Relaxed structures from a DFT study of SiF4 adsorbed on Mo(110), with half a layer of O in threefold hollows (2×1)

They can include metastable forms and reference structures, such as a clean host or a free molecule. Learned potentials proposed many of the starting structures, and made any amorphous part.

A slab (F4Mo64O8Si), relaxed in r2SCAN+rVV10 with the first 32 atoms held:
77
Lattice="10.8912 0 0 -3.6304 10.2683 0 0 0 25" pbc="T T F"
Mo 0.908 1.284 5
Mo 3.63 1.284 5
Mo 6.353 1.284 5
Mo 9.076 1.284 5
Mo 0 3.851 5
Mo 2.723 3.851 5
Mo 5.446 3.851 5
Mo 8.168 3.851 5
Mo -0.908 6.418 5
Mo 1.815 6.418 5
Mo 4.538 6.418 5
Mo 7.261 6.418 5
Mo -1.815 8.985 5
Mo 0.908 8.985 5
Mo 3.63 8.985 5
Mo 6.353 8.985 5
Mo 0 0 7.223
Mo 2.723 0 7.223
Mo 5.446 0 7.223
Mo 8.168 0 7.223
Mo -0.908 2.567 7.223
Mo 1.815 2.567 7.223
Mo 4.538 2.567 7.223
Mo 7.261 2.567 7.223
Mo -1.815 5.134 7.223
Mo 0.908 5.134 7.223
Mo 3.63 5.134 7.223
Mo 6.353 5.134 7.223
Mo -2.723 7.701 7.223
Mo 0 7.701 7.223
Mo 2.723 7.701 7.223
Mo 5.446 7.701 7.223
Mo 3.612 1.292 9.428
Mo 9.053 1.3 9.427
Mo 2.709 3.869 9.443
Mo 8.145 3.866 9.427
Mo 1.811 6.424 9.439
Mo 7.245 6.434 9.426
Mo 0.89 8.998 9.426
Mo 6.341 9.008 9.42
Mo 0.905 1.292 9.482
Mo 6.343 1.291 9.485
Mo -0.007 3.857 9.482
Mo 5.427 3.875 9.494
Mo -0.912 6.423 9.48
Mo 4.537 6.427 9.498
Mo -1.82 8.991 9.485
Mo 3.624 8.993 9.477
Mo 5.337 0.071 11.634
Mo 10.78 0.08 11.626
Mo 4.427 2.62 11.623
Mo 9.859 2.634 11.626
Mo 8.938 5.219 11.629
Mo 2.613 7.77 11.611
Mo 8.067 7.784 11.633
Mo 1.816 2.516 11.686
Mo 7.268 2.543 11.695
Mo 0.901 5.089 11.684
Mo 3.459 5.137 11.736
Mo 6.379 5.106 11.69
Mo 0.02 7.665 11.692
Mo 5.48 7.708 11.667
Mo -0.884 10.231 11.698
Mo 4.552 10.243 11.69
O 1.298 0.9 12.803
O 6.75 0.918 12.802
O 0.384 3.466 12.796
O 5.837 3.487 12.803
O -0.515 6.036 12.796
O -1.414 8.613 12.808
O 4.049 8.616 12.787
O 5.018 6.099 12.956
F 3.247 4.897 13.815
Si 4.555 6.034 14.608
F 5.739 7.025 15.049
F 3.321 6.915 15.051
F 4.95 4.784 15.477

A slab (F4Mo64O8Si), relaxed in r2SCAN+rVV10 with the first 32 atoms held:
77
Lattice="10.8912 0 0 -3.6304 10.2683 0 0 0 25" pbc="T T F"
Mo 0.908 1.284 5
Mo 3.63 1.284 5
Mo 6.353 1.284 5
Mo 9.076 1.284 5
Mo 0 3.851 5
Mo 2.723 3.851 5
Mo 5.446 3.851 5
Mo 8.168 3.851 5
Mo -0.908 6.418 5
Mo 1.815 6.418 5
Mo 4.538 6.418 5
Mo 7.261 6.418 5
Mo -1.815 8.985 5
Mo 0.908 8.985 5
Mo 3.63 8.985 5
Mo 6.353 8.985 5
Mo 0 0 7.223
Mo 2.723 0 7.223
Mo 5.446 0 7.223
Mo 8.168 0 7.223
Mo -0.908 2.567 7.223
Mo 1.815 2.567 7.223
Mo 4.538 2.567 7.223
Mo 7.261 2.567 7.223
Mo -1.815 5.134 7.223
Mo 0.908 5.134 7.223
Mo 3.63 5.134 7.223
Mo 6.353 5.134 7.223
Mo -2.723 7.701 7.223
Mo 0 7.701 7.223
Mo 2.723 7.701 7.223
Mo 5.446 7.701 7.223
Mo 3.611 1.297 9.43
Mo 9.057 1.298 9.43
Mo 2.704 3.865 9.431
Mo 8.15 3.865 9.43
Mo 1.796 6.432 9.431
Mo 7.242 6.432 9.431
Mo 0.889 8.999 9.431
Mo 6.335 9 9.429
Mo 0.902 1.292 9.485
Mo 6.348 1.291 9.484
Mo -0.006 3.858 9.485
Mo 5.441 3.859 9.485
Mo -0.913 6.425 9.485
Mo 4.532 6.425 9.486
Mo -1.821 8.992 9.485
Mo 3.624 8.992 9.484
Mo 5.336 0.08 11.631
Mo 10.782 0.08 11.63
Mo 4.427 2.643 11.629
Mo 9.874 2.647 11.632
Mo 3.515 5.211 11.632
Mo 8.966 5.215 11.631
Mo 2.614 7.78 11.632
Mo 8.059 7.783 11.632
Mo 1.833 2.537 11.699
Mo 7.28 2.539 11.698
Mo 0.927 5.104 11.7
Mo 6.374 5.106 11.697
Mo 0.019 7.672 11.699
Mo 5.467 7.677 11.694
Mo -0.889 10.239 11.699
Mo 4.557 10.24 11.698
O 1.302 0.914 12.81
O 6.748 0.916 12.81
O 0.395 3.482 12.811
O 5.838 3.479 12.805
O -0.513 6.05 12.81
O 4.938 6.057 12.812
O -1.419 8.617 12.811
O 4.027 8.618 12.807
F 3.922 4.534 14.902
F 6.389 5.333 15.064
F 4.46 6.982 15.474
Si 4.933 5.501 15.606
F 4.954 5.128 17.123

A slab (F4Mo64O8Si), relaxed in r2SCAN+rVV10 with the first 32 atoms held:
77
Lattice="10.8912 0 0 -3.6304 10.2683 0 0 0 25" pbc="T T F"
Mo 0.908 1.284 5
Mo 3.63 1.284 5
Mo 6.353 1.284 5
Mo 9.076 1.284 5
Mo 0 3.851 5
Mo 2.723 3.851 5
Mo 5.446 3.851 5
Mo 8.168 3.851 5
Mo -0.908 6.418 5
Mo 1.815 6.418 5
Mo 4.538 6.418 5
Mo 7.261 6.418 5
Mo -1.815 8.985 5
Mo 0.908 8.985 5
Mo 3.63 8.985 5
Mo 6.353 8.985 5
Mo 0 0 7.223
Mo 2.723 0 7.223
Mo 5.446 0 7.223
Mo 8.168 0 7.223
Mo -0.908 2.567 7.223
Mo 1.815 2.567 7.223
Mo 4.538 2.567 7.223
Mo 7.261 2.567 7.223
Mo -1.815 5.134 7.223
Mo 0.908 5.134 7.223
Mo 3.63 5.134 7.223
Mo 6.353 5.134 7.223
Mo -2.723 7.701 7.223
Mo 0 7.701 7.223
Mo 2.723 7.701 7.223
Mo 5.446 7.701 7.223
Mo 3.616 1.3 9.439
Mo 9.056 1.301 9.42
Mo 2.706 3.861 9.437
Mo 8.151 3.868 9.425
Mo 1.806 6.438 9.443
Mo 7.237 6.434 9.42
Mo 0.893 8.997 9.428
Mo 6.341 9.007 9.428
Mo 0.903 1.292 9.484
Mo 6.351 1.291 9.482
Mo -0.008 3.852 9.473
Mo 5.435 3.863 9.486
Mo -0.913 6.426 9.469
Mo 4.521 6.427 9.514
Mo -1.822 8.995 9.481
Mo 3.623 8.999 9.482
Mo 5.344 0.034 11.629
Mo 10.78 0.099 11.633
Mo 9.876 2.643 11.616
Mo 4.429 2.688 11.641
Mo 3.516 5.154 11.64
Mo 8.946 5.247 11.614
Mo 8.048 7.773 11.645
Mo 1.82 2.532 11.698
Mo 7.28 2.534 11.693
Mo 0.891 5.1 11.671
Mo 6.393 5.107 11.678
Mo -0.03 7.694 11.662
Mo 5.459 7.685 11.673
Mo 2.581 7.803 11.67
Mo -0.883 10.248 11.699
Mo 4.555 10.234 11.689
O 1.302 0.912 12.812
O 6.741 0.909 12.793
O 0.394 3.463 12.812
O 5.878 3.484 12.822
O -0.503 6.055 12.788
O -1.442 8.628 12.81
O 4.087 8.627 12.823
O 5.074 6.016 13.078
F 2.443 6.119 13.189
Si 5.031 5.797 14.694
F 4.125 4.574 15.048
F 6.488 5.535 15.201
F 4.481 7.073 15.402

A slab (F4Mo64O8Si), relaxed in rev-vdW-DF2 with the first 32 atoms held:
77
Lattice="10.9054 0 0 -3.6351 10.2817 0 0 0 25.0325" pbc="T T F"
Mo 0.909 1.286 5.006
Mo 3.635 1.286 5.006
Mo 6.361 1.286 5.006
Mo 9.088 1.286 5.006
Mo 0 3.856 5.006
Mo 2.727 3.856 5.006
Mo 5.453 3.856 5.006
Mo 8.179 3.856 5.006
Mo -0.909 6.426 5.006
Mo 1.817 6.426 5.006
Mo 4.544 6.426 5.006
Mo 7.27 6.426 5.006
Mo -1.817 8.997 5.006
Mo 0.909 8.997 5.006
Mo 3.635 8.997 5.006
Mo 6.361 8.997 5.006
Mo 0 0 7.232
Mo 2.727 0 7.232
Mo 5.453 0 7.232
Mo 8.179 0 7.232
Mo -0.909 2.57 7.232
Mo 1.817 2.57 7.232
Mo 4.544 2.57 7.232
Mo 7.27 2.57 7.232
Mo -1.817 5.141 7.232
Mo 0.909 5.141 7.232
Mo 3.635 5.141 7.232
Mo 6.361 5.141 7.232
Mo -2.727 7.711 7.232
Mo 0 7.711 7.232
Mo 2.727 7.711 7.232
Mo 5.453 7.711 7.232
Mo 3.614 1.294 9.439
Mo 9.064 1.302 9.438
Mo 8.153 3.872 9.438
Mo 1.813 6.432 9.45
Mo 7.252 6.444 9.437
Mo 0.89 9.011 9.437
Mo 6.348 9.02 9.43
Mo 0.905 1.294 9.494
Mo 6.35 1.293 9.496
Mo -0.009 3.862 9.494
Mo 2.712 3.876 9.454
Mo 5.432 3.88 9.506
Mo -0.914 6.432 9.492
Mo 4.541 6.434 9.511
Mo -1.824 9.003 9.497
Mo 3.627 9.005 9.488
Mo 5.34 0.078 11.649
Mo 10.791 0.086 11.643
Mo 4.428 2.631 11.637
Mo 9.869 2.644 11.641
Mo 8.946 5.232 11.645
Mo 2.616 7.786 11.623
Mo 8.073 7.802 11.647
Mo 1.81 2.527 11.698
Mo 7.27 2.553 11.704
Mo 0.893 5.103 11.693
Mo 6.379 5.121 11.701
Mo 0.012 7.681 11.701
Mo 5.477 7.721 11.676
Mo -0.893 10.251 11.707
Mo 4.55 10.263 11.699
Mo 3.462 5.153 11.757
O 1.304 0.906 12.828
O 6.763 0.923 12.825
O 0.384 3.475 12.82
O 5.851 3.494 12.825
O -0.513 6.049 12.82
O -1.412 8.628 12.831
O 4.056 8.632 12.81
O 5.033 6.111 12.987
F 3.216 4.927 13.836
Si 4.604 6.027 14.663
F 5.84 6.97 15.107
F 3.391 6.931 15.151
F 4.96 4.724 15.492

A slab (F4Mo64O8Si), relaxed in vdW-DF2 with the first 32 atoms held:
77
Lattice="11.1831 0 0 -3.7277 10.5435 0 0 0 25.67" pbc="T T F"
Mo 0.932 1.318 5.134
Mo 3.727 1.318 5.134
Mo 6.523 1.318 5.134
Mo 9.319 1.318 5.134
Mo 0 3.954 5.134
Mo 2.796 3.954 5.134
Mo 5.592 3.954 5.134
Mo 8.387 3.954 5.134
Mo -0.932 6.59 5.134
Mo 1.864 6.59 5.134
Mo 4.66 6.59 5.134
Mo 7.456 6.59 5.134
Mo -1.864 9.226 5.134
Mo 0.932 9.226 5.134
Mo 3.727 9.226 5.134
Mo 6.523 9.226 5.134
Mo 0 0 7.417
Mo 2.796 0 7.417
Mo 5.592 0 7.417
Mo 8.387 0 7.417
Mo -0.932 2.636 7.417
Mo 1.864 2.636 7.417
Mo 4.66 2.636 7.417
Mo 7.456 2.636 7.417
Mo -1.864 5.272 7.417
Mo 0.932 5.272 7.417
Mo 3.727 5.272 7.417
Mo 6.523 5.272 7.417
Mo -2.796 7.907 7.417
Mo 0 7.907 7.417
Mo 2.796 7.907 7.417
Mo 5.592 7.907 7.417
Mo 0.93 1.322 9.737
Mo 3.704 1.319 9.677
Mo 6.514 1.327 9.737
Mo 9.29 1.336 9.682
Mo -0.005 3.958 9.727
Mo 2.782 3.961 9.683
Mo 5.567 3.97 9.746
Mo 8.347 3.974 9.684
Mo -0.923 6.596 9.72
Mo 1.861 6.598 9.663
Mo 7.433 6.609 9.68
Mo -1.863 9.231 9.739
Mo 0.93 9.238 9.691
Mo 3.729 9.229 9.74
Mo 6.506 9.251 9.68
Mo 4.671 6.588 9.77
Mo 5.461 0.105 11.936
Mo 11.064 0.11 11.944
Mo 4.545 2.678 11.95
Mo 10.11 2.705 11.935
Mo 9.152 5.374 11.919
Mo 2.745 7.923 11.942
Mo 8.311 8.036 11.911
Mo 1.888 2.558 12.002
Mo 7.472 2.629 12.007
Mo 0.948 5.208 11.977
Mo 3.501 5.307 12.024
Mo 0.068 7.864 11.989
Mo 5.655 7.91 11.983
Mo -0.878 10.503 12.014
Mo 4.693 10.521 12.011
Mo 6.606 5.306 12.077
O 1.348 0.908 13.14
O 6.949 0.95 13.118
O 0.395 3.539 13.103
O 5.969 3.61 13.121
O -0.514 6.171 13.087
O -1.409 8.825 13.122
O 4.168 8.845 13.122
O 6.034 6.622 13.705
F 3.626 5.196 13.982
Si 5.882 6.687 15.327
F 4.485 7.275 15.801
F 7.014 7.669 15.885
F 6.118 5.251 15.965

A slab (F4Mo64O8Si), relaxed in rev-vdW-DF2 with the first 32 atoms held:
77
Lattice="10.9054 0 0 -3.6351 10.2817 0 0 0 25.0325" pbc="T T F"
Mo 0.909 1.286 5.006
Mo 3.635 1.286 5.006
Mo 6.361 1.286 5.006
Mo 9.088 1.286 5.006
Mo 0 3.856 5.006
Mo 2.727 3.856 5.006
Mo 5.453 3.856 5.006
Mo 8.179 3.856 5.006
Mo -0.909 6.426 5.006
Mo 1.817 6.426 5.006
Mo 4.544 6.426 5.006
Mo 7.27 6.426 5.006
Mo -1.817 8.997 5.006
Mo 0.909 8.997 5.006
Mo 3.635 8.997 5.006
Mo 6.361 8.997 5.006
Mo 0 0 7.232
Mo 2.727 0 7.232
Mo 5.453 0 7.232
Mo 8.179 0 7.232
Mo -0.909 2.57 7.232
Mo 1.817 2.57 7.232
Mo 4.544 2.57 7.232
Mo 7.27 2.57 7.232
Mo -1.817 5.141 7.232
Mo 0.909 5.141 7.232
Mo 3.635 5.141 7.232
Mo 6.361 5.141 7.232
Mo -2.727 7.711 7.232
Mo 0 7.711 7.232
Mo 2.727 7.711 7.232
Mo 5.453 7.711 7.232
Mo 3.619 1.301 9.45
Mo 9.066 1.304 9.43
Mo 8.159 3.874 9.436
Mo 7.245 6.444 9.431
Mo 0.894 9.01 9.439
Mo 6.348 9.02 9.439
Mo 0.903 1.293 9.496
Mo 6.358 1.293 9.494
Mo -0.008 3.857 9.485
Mo 2.708 3.867 9.45
Mo 5.439 3.869 9.498
Mo -0.913 6.434 9.481
Mo 1.808 6.446 9.453
Mo 4.526 6.435 9.521
Mo -1.825 9.007 9.494
Mo 3.627 9.01 9.492
Mo 5.346 0.044 11.644
Mo 10.793 0.108 11.648
Mo 9.887 2.655 11.631
Mo 8.953 5.259 11.63
Mo 1.815 2.542 11.71
Mo 7.283 2.543 11.702
Mo 4.434 2.69 11.655
Mo 0.887 5.115 11.685
Mo 6.394 5.12 11.691
Mo 3.528 5.171 11.655
Mo -0.035 7.707 11.673
Mo 5.455 7.697 11.679
Mo 2.585 7.813 11.682
Mo 8.055 7.793 11.656
Mo -0.891 10.267 11.711
Mo 4.554 10.254 11.696
O 1.309 0.917 12.838
O 6.757 0.914 12.816
O 0.396 3.474 12.836
O 5.888 3.491 12.844
O -0.508 6.065 12.811
O -1.438 8.64 12.832
O 4.091 8.644 12.84
O 5.1 6.037 13.116
F 2.439 6.11 13.221
Si 5.1 5.854 14.751
F 4.213 4.618 15.161
F 6.586 5.624 15.232
F 4.543 7.15 15.447

A slab (F4Mo64O8Si), relaxed in vdW-DF2 with the first 32 atoms held:
77
Lattice="11.1831 0 0 -3.7277 10.5435 0 0 0 25.67" pbc="T T F"
Mo 0.932 1.318 5.134
Mo 3.727 1.318 5.134
Mo 6.523 1.318 5.134
Mo 9.319 1.318 5.134
Mo 0 3.954 5.134
Mo 2.796 3.954 5.134
Mo 5.592 3.954 5.134
Mo 8.387 3.954 5.134
Mo -0.932 6.59 5.134
Mo 1.864 6.59 5.134
Mo 4.66 6.59 5.134
Mo 7.456 6.59 5.134
Mo -1.864 9.226 5.134
Mo 0.932 9.226 5.134
Mo 3.727 9.226 5.134
Mo 6.523 9.226 5.134
Mo 0 0 7.417
Mo 2.796 0 7.417
Mo 5.592 0 7.417
Mo 8.387 0 7.417
Mo -0.932 2.636 7.417
Mo 1.864 2.636 7.417
Mo 4.66 2.636 7.417
Mo 7.456 2.636 7.417
Mo -1.864 5.272 7.417
Mo 0.932 5.272 7.417
Mo 3.727 5.272 7.417
Mo 6.523 5.272 7.417
Mo -2.796 7.907 7.417
Mo 0 7.907 7.417
Mo 2.796 7.907 7.417
Mo 5.592 7.907 7.417
Mo 0.931 1.327 9.739
Mo 3.714 1.335 9.696
Mo 6.523 1.327 9.737
Mo 9.298 1.34 9.667
Mo -0.001 3.957 9.731
Mo 2.78 3.964 9.688
Mo 5.578 3.969 9.744
Mo 8.365 3.974 9.678
Mo -0.936 6.599 9.718
Mo 1.859 6.616 9.696
Mo 7.428 6.609 9.669
Mo -1.866 9.235 9.736
Mo 0.918 9.237 9.677
Mo 3.724 9.242 9.737
Mo 6.511 9.252 9.678
Mo 4.645 6.599 9.783
Mo 5.477 0.016 11.946
Mo 11.053 0.112 11.941
Mo 10.115 2.701 11.931
Mo 9.152 5.391 11.922
Mo 1.88 2.582 12.017
Mo 7.481 2.592 12.005
Mo 4.524 2.777 11.957
Mo 0.911 5.207 11.964
Mo 6.583 5.244 12.001
Mo 3.583 5.273 11.961
Mo -0.016 7.881 11.971
Mo 5.625 7.888 11.988
Mo 2.624 8.017 11.998
Mo 8.251 7.987 11.953
Mo -0.891 10.508 12.014
Mo 4.691 10.507 11.998
O 1.343 0.918 13.136
O 6.913 0.924 13.11
O 0.387 3.537 13.126
O 6.037 3.569 13.143
O -0.515 6.191 13.096
O -1.474 8.838 13.129
O 4.217 8.868 13.138
O 5.299 6.211 13.471
F 2.611 6.378 13.568
Si 5.262 6.055 15.11
F 4.333 4.837 15.532
F 6.743 5.777 15.629
F 4.737 7.382 15.8
